Relaxed structures: F-43m GaAs(110) on R3c BiFeO3(11-20)

2 cells of GaAs(110) on 1 of BiFeO3(11-20), with [001] along [1-10-1]; the film is strained by −0.9% and −1.6% in the plane and +0.8% along its normal. The learned potential PET-MAD placed the film on the substrate, for up to three pairs of terminations. DFT then relaxed up to 6 Å on each side of the interface, with the rest of the substrate held and the rest of the film rigid, and the same atoms of each slab alone.

The interface (24 As, 14 Bi, 14 Fe, 24 Ga and 42 O atoms), relaxed in r2SCAN+rVV10:
118
Lattice="5.5861 0 0 0.056 7.88 0 0 0 56" pbc="T T F"
O 4.912 6.392 6.541
O 4.063 2.025 6.711
O 0.681 3.94 7.185
Bi 3.659 0.005 7.425
Bi 2.898 3.822 7.657
Fe 0.043 2.312 7.853
Fe 0.363 5.732 7.857
O 0.051 0.487 8.197
O 2.006 5.811 8.788
O 1.801 2.571 9.073
O 4.423 2.894 9.188
O 4.821 5.988 9.402
O 3.378 0.286 10.083
Fe 3.048 6.154 10.415
Bi 5.575 0.065 10.524
Fe 3.067 2.179 10.481
Bi 5.564 4.093 10.657
O 3.353 4.306 10.983
O 4.871 2.115 11.665
O 1.758 6.572 11.782
O 4.549 6.59 12.009
O 2.11 2.106 12.156
O 0.609 4.245 12.896
Bi 2.832 0.027 13.28
Fe 0.333 2.194 13.28
Bi 2.86 3.967 13.28
Fe 0.361 6.134 13.28
O 0.581 0.304 13.664
O 2.138 6.046 14.404
O 4.521 2.65 14.551
O 1.728 2.65 14.788
O 4.931 6.046 14.935
O 3.374 0.304 15.675
Bi 0.039 0.027 16.059
Fe 3.126 2.194 16.059
Bi 0.067 3.967 16.059
Fe 3.154 6.134 16.059
O 3.402 4.245 16.443
O 4.903 2.106 17.183
O 1.756 6.59 17.33
O 4.549 6.59 17.567
O 2.11 2.106 17.714
O 0.609 4.245 18.454
Bi 2.832 0.027 18.838
Fe 0.333 2.194 18.838
Bi 2.86 3.967 18.838
Fe 0.361 6.134 18.838
O 0.581 0.304 19.222
O 2.138 6.046 19.962
O 4.498 2.638 20.055
O 4.803 6.015 20.309
O 1.733 2.61 20.384
O 3.412 0.278 21.37
Bi 0.054 4.08 21.497
Bi 0.035 0.104 21.574
Fe 3.13 2.229 21.67
Fe 3.2 6.108 21.65
O 3.427 4.196 21.936
O 5.021 2.122 22.534
O 4.881 6.301 22.769
O 2.365 2.16 23.513
O 2.305 6.179 23.461
O 0.759 4.15 23.973
O 0.759 0.242 24.122
Fe 0.408 2.17 24.146
Fe 0.42 6.144 24.211
Bi 3.021 4.165 24.451
Bi 3.015 0.188 24.63
O 4.707 2.21 25.53
O 4.733 6.138 25.599
As 1.643 4.144 27.018
As 1.593 0.209 27.08
Ga 0.141 2.207 27.102
Ga 0.184 6.103 27.154
Ga 2.953 0.214 29.094
As 4.376 2.178 29.112
Ga 2.963 4.145 29.065
As 4.393 6.109 29.135
As 1.578 0.203 31.109
Ga 0.184 2.181 31.113
As 1.611 4.141 31.102
Ga 0.215 6.115 31.119
Ga 2.96 0.208 33.12
As 4.386 2.171 33.12
Ga 2.988 4.148 33.12
As 4.414 6.111 33.12
As 1.579 0.201 35.133
Ga 0.181 2.178 35.133
As 1.607 4.141 35.133
Ga 0.209 6.118 35.133
Ga 2.96 0.208 37.146
As 4.386 2.171 37.146
Ga 2.988 4.148 37.146
As 4.414 6.111 37.146
As 1.579 0.201 39.159
Ga 0.181 2.178 39.159
As 1.607 4.141 39.159
Ga 0.209 6.118 39.159
Ga 2.96 0.208 41.172
As 4.386 2.171 41.172
Ga 2.988 4.148 41.172
As 4.414 6.111 41.172
As 1.579 0.201 43.185
Ga 0.181 2.178 43.185
As 1.607 4.141 43.185
Ga 0.209 6.118 43.185
Ga 2.975 0.209 45.177
As 4.411 2.173 45.215
Ga 3.003 4.149 45.177
As 4.439 6.113 45.215
As 1.574 0.205 47.185
As 1.602 4.145 47.185
Ga 0.165 2.18 47.298
Ga 0.193 6.12 47.298
Ga 3.372 0.212 48.792
Ga 3.4 4.152 48.792
As 4.583 2.176 49.474
As 4.611 6.116 49.474

The strained slab of F-43m GaAs(110) alone (24 As and 24 Ga atoms), relaxed in r2SCAN+rVV10:
48
Lattice="5.5861 0 0 0.056 7.88 0 0 0 35.84" pbc="T T F"
As 1.768 0.193 6.591
As 1.796 4.133 6.591
Ga 0.588 2.17 7.282
Ga 0.616 6.11 7.282
Ga 2.936 0.203 8.768
Ga 2.964 4.143 8.768
As 4.376 2.167 8.882
As 4.404 6.107 8.883
As 1.6 0.197 10.848
As 1.628 4.137 10.848
Ga 0.192 2.174 10.895
Ga 0.22 6.114 10.895
Ga 2.958 0.203 12.885
As 4.384 2.166 12.885
Ga 2.986 4.143 12.885
As 4.412 6.106 12.885
As 1.577 0.196 14.898
Ga 0.179 2.172 14.898
As 1.605 4.136 14.898
Ga 0.207 6.112 14.898
Ga 2.958 0.203 16.911
As 4.384 2.166 16.911
Ga 2.986 4.143 16.911
As 4.412 6.106 16.911
As 1.577 0.196 18.924
Ga 0.179 2.172 18.924
As 1.605 4.136 18.924
Ga 0.207 6.112 18.924
Ga 2.958 0.203 20.937
As 4.384 2.166 20.937
Ga 2.986 4.143 20.937
As 4.412 6.106 20.937
As 1.577 0.196 22.95
Ga 0.179 2.172 22.95
As 1.605 4.136 22.95
Ga 0.207 6.112 22.95
Ga 2.973 0.203 24.942
Ga 3.001 4.143 24.942
As 4.409 2.167 24.98
As 4.437 6.107 24.98
As 1.572 0.199 26.95
As 1.6 4.139 26.95
Ga 0.163 2.174 27.063
Ga 0.191 6.114 27.063
Ga 3.37 0.206 28.557
Ga 3.398 4.146 28.557
As 4.58 2.17 29.239
As 4.609 6.11 29.239

The interface (24 As, 14 Bi, 14 Fe, 24 Ga and 42 O atoms), relaxed in r2SCAN+rVV10:
118
Lattice="5.5861 0 0 0.056 7.88 0 0 0 57.6" pbc="T T F"
O 1.236 6.651 7.22
O 1.953 2.045 7.575
Bi 2.511 0.028 8.219
O 0.556 4.12 8.222
Bi 2.807 3.88 8.473
Fe 0.474 5.918 8.711
Fe 0.45 2.299 8.835
O 0.591 0.458 9.146
O 2.131 5.901 9.719
O 4.46 2.699 9.815
O 1.821 2.822 10.142
O 4.902 6.094 10.156
O 3.373 0.312 10.98
Fe 3.163 2.195 11.342
Fe 3.128 6.19 11.303
Bi 0.006 0.077 11.362
Bi 5.613 4.102 11.442
O 3.432 4.306 11.76
O 4.884 2.174 12.465
O 1.757 6.551 12.626
O 4.549 6.59 12.826
O 2.11 2.106 12.973
O 0.609 4.245 13.713
Bi 2.832 0.027 14.097
Fe 0.333 2.194 14.097
Bi 2.86 3.967 14.097
Fe 0.361 6.134 14.097
O 0.581 0.304 14.481
O 2.138 6.046 15.222
O 4.521 2.65 15.368
O 1.728 2.65 15.605
O 4.931 6.046 15.752
O 3.374 0.304 16.493
Bi 0.039 0.027 16.876
Fe 3.126 2.194 16.876
Bi 0.067 3.967 16.876
Fe 3.154 6.134 16.876
O 3.402 4.245 17.26
O 4.903 2.106 18.001
O 1.756 6.59 18.147
O 4.549 6.59 18.385
O 2.11 2.106 18.531
O 0.609 4.245 19.272
Bi 2.832 0.027 19.655
Fe 0.333 2.194 19.655
Bi 2.86 3.967 19.655
Fe 0.361 6.134 19.655
O 0.581 0.304 20.039
O 2.138 6.046 20.78
O 4.532 2.621 20.902
O 1.738 2.631 21.151
O 4.925 6.051 21.301
O 3.402 0.306 22.027
Bi 5.572 0.084 22.356
Fe 3.137 2.254 22.427
Bi 0.041 4.006 22.414
Fe 3.161 6.08 22.432
O 3.446 4.221 22.727
O 4.936 2.082 23.487
O 1.796 6.457 23.721
O 4.475 6.609 23.953
O 2.204 1.987 24.07
O 0.393 4.197 24.82
Fe 0.523 2.174 24.981
Fe 0.394 6.137 24.968
Bi 2.769 0.103 25.219
O 0.577 0.291 25.358
Bi 2.755 4.17 25.817
O 1.676 5.971 26.54
O 1.611 2.547 26.65
As 4.59 0.335 27.851
As 4.59 4.282 28.009
Ga 0.437 2.308 28.138
Ga 0.498 6.243 28.08
Ga 3.336 0.316 29.951
As 1.89 2.278 30.072
Ga 3.284 4.266 30.057
As 1.91 6.254 30.051
As 4.635 0.324 32.032
As 4.688 4.265 32.049
Ga 0.489 2.274 32.059
Ga 0.516 6.243 32.052
Ga 3.272 0.318 34.059
As 1.874 2.295 34.059
Ga 3.3 4.258 34.059
As 1.902 6.235 34.059
As 4.653 0.325 36.072
Ga 0.493 2.288 36.072
As 4.681 4.265 36.072
Ga 0.521 6.228 36.072
Ga 3.272 0.318 38.085
As 1.874 2.295 38.085
Ga 3.3 4.258 38.085
As 1.902 6.235 38.085
As 4.653 0.325 40.098
Ga 0.493 2.288 40.098
As 4.681 4.265 40.098
Ga 0.521 6.228 40.098
Ga 3.272 0.318 42.111
As 1.874 2.295 42.111
Ga 3.3 4.258 42.111
As 1.902 6.235 42.111
As 4.653 0.325 44.124
Ga 0.493 2.288 44.123
As 4.681 4.265 44.124
Ga 0.521 6.228 44.123
Ga 3.257 0.318 46.115
Ga 3.285 4.258 46.115
As 1.849 2.294 46.153
As 1.877 6.234 46.153
As 4.658 0.322 48.124
As 4.686 4.262 48.124
Ga 0.509 2.287 48.237
Ga 0.537 6.226 48.237
Ga 2.86 0.315 49.731
Ga 2.888 4.254 49.731
As 1.677 2.291 50.413
As 1.705 6.231 50.413

The interface (24 As, 14 Bi, 14 Fe, 24 Ga and 42 O atoms), relaxed in r2SCAN+rVV10:
118
Lattice="5.5861 0 0 0.056 7.88 0 0 0 56" pbc="T T F"
O 1.522 2.334 6.513
O 3.666 6.381 6.671
O 0.535 4.787 6.988
Bi 2.455 4.112 7.36
Fe 5.257 6.23 7.574
Bi 2.62 0.006 7.802
O 0.269 0.144 7.793
Fe 0.297 2.053 7.8
O 4.515 2.692 8.838
O 2.014 6.145 8.937
O 1.663 2.656 9.163
O 4.798 6.052 9.402
O 3.372 0.372 10.039
Fe 3.112 2.246 10.39
Bi 0.065 3.957 10.418
Fe 3.115 6.069 10.445
Bi 0.062 7.845 10.457
O 3.373 4.194 10.807
O 4.91 2.113 11.538
O 1.757 6.564 11.739
O 4.549 6.59 11.921
O 2.11 2.106 12.068
O 0.609 4.245 12.808
Bi 2.832 0.027 13.192
Fe 0.333 2.194 13.192
Bi 2.86 3.967 13.192
Fe 0.361 6.134 13.192
O 0.581 0.304 13.576
O 2.138 6.046 14.316
O 4.521 2.65 14.463
O 1.728 2.65 14.7
O 4.931 6.046 14.847
O 3.374 0.304 15.587
Bi 0.039 0.027 15.971
Fe 3.126 2.194 15.971
Bi 0.067 3.967 15.971
Fe 3.154 6.134 15.971
O 3.402 4.245 16.355
O 4.903 2.106 17.096
O 1.756 6.59 17.242
O 4.549 6.59 17.479
O 2.11 2.106 17.626
O 0.609 4.245 18.366
Bi 2.832 0.027 18.75
Fe 0.333 2.194 18.75
Bi 2.86 3.967 18.75
Fe 0.361 6.134 18.75
O 0.581 0.304 19.134
O 2.138 6.046 19.875
O 4.543 2.631 20.041
O 1.728 2.661 20.227
O 4.941 6.01 20.417
O 3.376 0.3 21.098
Bi 5.542 4.024 21.439
Bi 5.56 0.159 21.497
Fe 3.018 2.268 21.609
Fe 3.149 6.136 21.552
O 3.39 4.256 21.829
O 4.703 1.996 22.705
O 1.807 6.69 22.849
O 1.853 1.85 23.058
O 4.644 6.701 23.069
O 0.413 4.17 24.002
Fe 0.486 5.994 24.063
Fe 0.188 2.34 24.208
Bi 2.788 0.276 24.285
O 0.914 0.868 25.209
Bi 2.898 4.364 25.379
O 1.681 6.407 25.525
O 4.185 2.291 25.591
Ga 0.618 7.64 26.768
As 4.71 5.638 27.091
As 4.919 1.927 27.249
Ga 0.848 3.877 27.258
As 1.965 7.79 28.943
Ga 3.308 1.917 29.112
Ga 3.446 5.868 29.166
As 2.011 3.928 29.335
As 4.735 1.871 31.116
Ga 0.681 7.827 31.075
Ga 0.521 3.871 31.213
As 4.8 5.898 31.17
Ga 3.369 1.91 33.155
As 1.971 3.887 33.155
Ga 3.397 5.85 33.155
As 1.999 7.827 33.155
As 4.75 1.917 35.168
Ga 0.59 3.88 35.168
As 4.778 5.857 35.168
Ga 0.618 7.82 35.168
Ga 3.369 1.91 37.181
As 1.971 3.887 37.181
Ga 3.397 5.85 37.181
As 1.999 7.827 37.181
As 4.75 1.917 39.194
Ga 0.59 3.88 39.194
As 4.778 5.857 39.194
Ga 0.618 7.82 39.194
Ga 3.369 1.91 41.207
As 1.971 3.887 41.207
Ga 3.397 5.85 41.207
As 1.999 7.827 41.207
As 4.75 1.917 43.22
Ga 0.59 3.88 43.22
As 4.778 5.857 43.22
Ga 0.618 7.82 43.22
Ga 3.353 1.91 45.212
As 1.945 3.886 45.25
Ga 3.381 5.85 45.212
As 1.973 7.826 45.25
As 4.755 1.914 47.221
As 4.783 5.854 47.221
Ga 0.605 3.879 47.333
Ga 0.633 7.819 47.333
Ga 2.957 1.907 48.827
Ga 2.985 5.847 48.827
As 1.774 3.883 49.51
As 1.802 7.823 49.51
